Relaxed structures: P-3m1 SnSe2(0001) on I41/amd ScPO4(100)

6 cells of SnSe2(0001) on 2 of ScPO4(100), with [1-100] along [010]; the film is strained by +0.8% and −1.2% in the plane and +0.4% along its normal. The learned potential PET-MAD placed the film on the substrate, for up to three pairs of terminations. DFT then relaxed up to 6 Å on each side of the interface, with the rest of the substrate held and the rest of the film rigid, and the same atoms of each slab alone.

The interface (96 O, 24 P, 24 Sc, 48 Se and 24 Sn atoms), relaxed in r2SCAN+rVV10:
216
Lattice="0 6.5622 0 -11.5947 0 0 0 0 57.6" pbc="T T F"
O -6.194 0 7.25
O -0.397 0 7.25
O -6.851 3.28 7.248
O -1.054 3.28 7.248
O -8.265 1.168 8.322
O -2.468 1.168 8.322
O -10.575 2.113 8.321
O -4.778 2.113 8.321
P -5.801 3.281 8.334
P -0.004 3.281 8.334
O -10.576 4.45 8.319
O -4.778 4.45 8.319
O -8.267 5.394 8.318
O -2.47 5.394 8.318
P -7.244 6.561 8.335
P -1.446 6.561 8.335
Sc -8.605 3.281 8.495
Sc -2.807 3.281 8.495
Sc -10.237 6.561 8.492
Sc -4.44 6.561 8.492
O -6.705 3.282 9.618
O -0.907 3.282 9.618
O -6.34 6.56 9.618
O -0.543 6.56 9.618
O -9.16 3.282 10.521
O -3.363 3.282 10.521
O -9.683 6.561 10.521
O -3.886 6.561 10.521
P -8.701 0 11.707
Sc -5.817 0.001 11.695
P -2.904 0 11.707
Sc -0.02 0.001 11.695
O -7.731 1.189 11.705
O -1.933 1.189 11.705
O -11.112 2.093 11.705
O -5.315 2.093 11.705
P -10.141 3.281 11.708
Sc -7.224 3.283 11.694
P -4.344 3.281 11.708
Sc -1.427 3.283 11.694
O -11.112 4.469 11.708
O -5.314 4.469 11.708
O -7.73 5.374 11.707
O -1.932 5.374 11.707
O -9.668 0 12.893
O -3.871 0 12.893
O -9.173 3.281 12.893
O -3.376 3.281 12.893
O -6.275 0 13.802
O -0.477 0 13.802
O -6.769 3.281 13.802
O -0.972 3.281 13.802
Sc -10.145 0 14.988
P -7.247 0 14.988
Sc -4.348 0 14.988
P -1.449 0 14.988
O -8.219 1.186 14.988
O -2.421 1.186 14.988
O -10.623 2.095 14.988
O -4.825 2.095 14.988
Sc -8.696 3.281 14.988
P -5.797 3.281 14.988
Sc -2.899 3.281 14.988
P 0 3.281 14.988
O -10.623 4.467 14.988
O -4.825 4.467 14.988
O -8.219 5.376 14.988
O -2.421 5.376 14.988
O -6.275 0 16.174
O -0.477 0 16.174
O -6.769 3.281 16.174
O -0.972 3.281 16.174
O -9.668 0 17.083
O -3.871 0 17.083
O -9.173 3.281 17.083
O -3.376 3.281 17.083
P -8.696 0 18.269
Sc -5.797 0 18.269
P -2.899 0 18.269
Sc 0 0 18.269
O -7.724 1.186 18.269
O -1.927 1.186 18.269
O -11.117 2.095 18.269
O -5.32 2.095 18.269
P -10.145 3.281 18.269
Sc -7.247 3.281 18.269
P -4.348 3.281 18.269
Sc -1.449 3.281 18.269
O -11.117 4.467 18.269
O -5.32 4.467 18.269
O -7.724 5.376 18.269
O -1.927 5.376 18.269
O -9.668 0 19.455
O -3.871 0 19.455
O -9.173 3.281 19.455
O -3.376 3.281 19.455
O -6.275 0 20.364
O -0.477 0 20.364
O -6.769 3.281 20.364
O -0.972 3.281 20.364
Sc -4.331 0 21.555
P -1.446 0.001 21.552
O -8.216 1.188 21.555
O -2.417 1.191 21.552
O -10.627 2.092 21.555
O -4.829 2.091 21.552
Sc -8.713 3.28 21.555
P -5.801 3.28 21.553
Sc -2.916 3.281 21.555
P -0.004 3.282 21.553
O -10.627 4.471 21.553
O -4.829 4.47 21.555
O -8.214 5.371 21.552
O -2.418 5.374 21.555
Sc -10.129 6.561 21.555
P -7.243 6.561 21.552
O -0.461 0.002 22.738
O -6.787 3.277 22.738
O -0.989 3.284 22.738
O -6.258 6.559 22.738
O -3.811 0.012 23.635
O -9.233 3.284 23.635
O -3.436 3.276 23.635
O -9.608 6.548 23.635
Sc -5.718 0.002 24.779
Sc -7.327 3.272 24.779
Sc -1.529 3.288 24.779
Sc -11.516 6.558 24.779
P -2.901 0.004 24.907
O -7.676 1.161 24.907
O -1.883 1.175 24.941
O -11.169 2.106 24.909
O -5.363 2.116 24.936
P -10.144 3.27 24.907
P -4.346 3.29 24.907
O -11.16 4.444 24.936
O -5.372 4.454 24.91
O -7.68 5.385 24.941
O -1.879 5.399 24.907
P -8.699 6.555 24.907
O -9.742 0.003 26.004
O -9.101 3.245 26.004
O -3.304 3.313 26.003
O -3.945 6.556 26.004
Se -0.977 4.919 28.549
Se -6.772 1.637 28.556
Se -2.891 1.638 28.599
Se -10.676 1.664 28.582
Se -8.685 4.947 28.595
Se -4.876 4.918 28.588
Sn -4.85 2.738 30.147
Sn -8.711 2.752 30.133
Sn -10.647 6.026 30.138
Sn -2.911 6.024 30.136
Sn -0.98 2.723 30.178
Sn -6.781 6.001 30.184
Se -0.977 0.519 31.74
Se -8.72 0.571 31.719
Se -4.846 0.551 31.726
Se -10.64 3.841 31.723
Se -6.783 3.797 31.745
Se -2.916 3.844 31.722
Se -10.646 1.638 34.796
Se -6.781 1.638 34.796
Se -2.917 1.638 34.796
Se -8.714 4.919 34.796
Se -4.849 4.919 34.796
Se -0.984 4.919 34.796
Sn -8.714 2.733 36.374
Sn -4.849 2.733 36.374
Sn -0.984 2.733 36.374
Sn -10.646 6.014 36.374
Sn -6.781 6.014 36.374
Sn -2.917 6.014 36.374
Se -8.714 0.547 37.953
Se -4.849 0.547 37.953
Se -0.984 0.547 37.953
Se -10.646 3.829 37.953
Se -6.782 3.829 37.953
Se -2.917 3.829 37.953
Se -10.646 1.638 41.042
Se -6.781 1.638 41.042
Se -2.917 1.638 41.042
Se -8.714 4.919 41.042
Se -4.849 4.919 41.042
Se -0.984 4.919 41.042
Sn -8.714 2.733 42.621
Sn -4.849 2.733 42.621
Sn -0.984 2.733 42.621
Sn -10.646 6.014 42.621
Sn -6.781 6.014 42.621
Sn -2.917 6.014 42.621
Se -8.714 0.547 44.2
Se -4.849 0.547 44.2
Se -0.984 0.547 44.2
Se -10.646 3.829 44.2
Se -6.782 3.829 44.2
Se -2.917 3.829 44.2
Se -10.636 1.642 47.238
Se -6.771 1.642 47.238
Se -2.906 1.642 47.238
Se -8.703 4.923 47.238
Se -4.838 4.923 47.238
Se -0.974 4.923 47.238
Sn -8.702 2.735 48.816
Sn -4.837 2.735 48.816
Sn -0.973 2.735 48.816
Sn -10.635 6.016 48.816
Sn -6.77 6.016 48.816
Sn -2.905 6.016 48.816
Se -8.704 0.549 50.384
Se -4.839 0.549 50.384
Se -0.974 0.549 50.384
Se -10.636 3.83 50.384
Se -6.771 3.83 50.384
Se -2.907 3.83 50.384

The strained slab of P-3m1 SnSe2(0001) alone (48 Se and 24 Sn atoms), relaxed in r2SCAN+rVV10:
72
Lattice="0 6.5622 0 -11.5947 0 0 0 0 35.84" pbc="T T F"
Se -10.648 1.638 7.033
Se -6.783 1.638 7.033
Se -2.918 1.638 7.033
Se -8.715 4.919 7.033
Se -4.85 4.919 7.033
Se -0.985 4.919 7.033
Sn -8.714 2.733 8.601
Sn -4.85 2.733 8.601
Sn -0.985 2.733 8.601
Sn -10.647 6.014 8.601
Sn -6.782 6.014 8.601
Sn -2.917 6.014 8.601
Se -8.715 0.545 10.18
Se -4.85 0.545 10.18
Se -0.985 0.545 10.18
Se -10.648 3.827 10.18
Se -6.783 3.827 10.18
Se -2.918 3.827 10.18
Se -10.652 1.635 13.219
Se -6.787 1.635 13.219
Se -2.922 1.635 13.219
Se -8.72 4.916 13.219
Se -4.855 4.916 13.219
Se -0.99 4.916 13.219
Sn -8.72 2.731 14.797
Sn -4.855 2.731 14.797
Sn -0.99 2.731 14.797
Sn -10.652 6.012 14.797
Sn -6.787 6.012 14.797
Sn -2.922 6.012 14.797
Se -8.72 0.545 16.376
Se -4.855 0.545 16.376
Se -0.99 0.545 16.376
Se -10.652 3.826 16.376
Se -6.787 3.826 16.376
Se -2.922 3.826 16.376
Se -10.652 1.635 19.465
Se -6.787 1.635 19.465
Se -2.922 1.635 19.465
Se -8.72 4.916 19.465
Se -4.855 4.916 19.465
Se -0.99 4.916 19.465
Sn -8.72 2.731 21.044
Sn -4.855 2.731 21.044
Sn -0.99 2.731 21.044
Sn -10.652 6.012 21.044
Sn -6.787 6.012 21.044
Sn -2.922 6.012 21.044
Se -8.72 0.545 22.622
Se -4.855 0.545 22.622
Se -0.99 0.545 22.622
Se -10.652 3.826 22.622
Se -6.787 3.826 22.622
Se -2.922 3.826 22.622
Se -10.642 1.639 25.661
Se -6.777 1.639 25.661
Se -2.912 1.639 25.661
Se -8.709 4.92 25.661
Se -4.844 4.92 25.661
Se -0.979 4.92 25.661
Sn -8.708 2.732 27.238
Sn -4.843 2.732 27.238
Sn -0.978 2.732 27.238
Sn -10.641 6.013 27.238
Sn -6.776 6.013 27.238
Sn -2.911 6.013 27.238
Se -8.71 0.547 28.807
Se -4.845 0.547 28.807
Se -0.98 0.547 28.807
Se -10.642 3.828 28.807
Se -6.777 3.828 28.807
Se -2.912 3.828 28.807
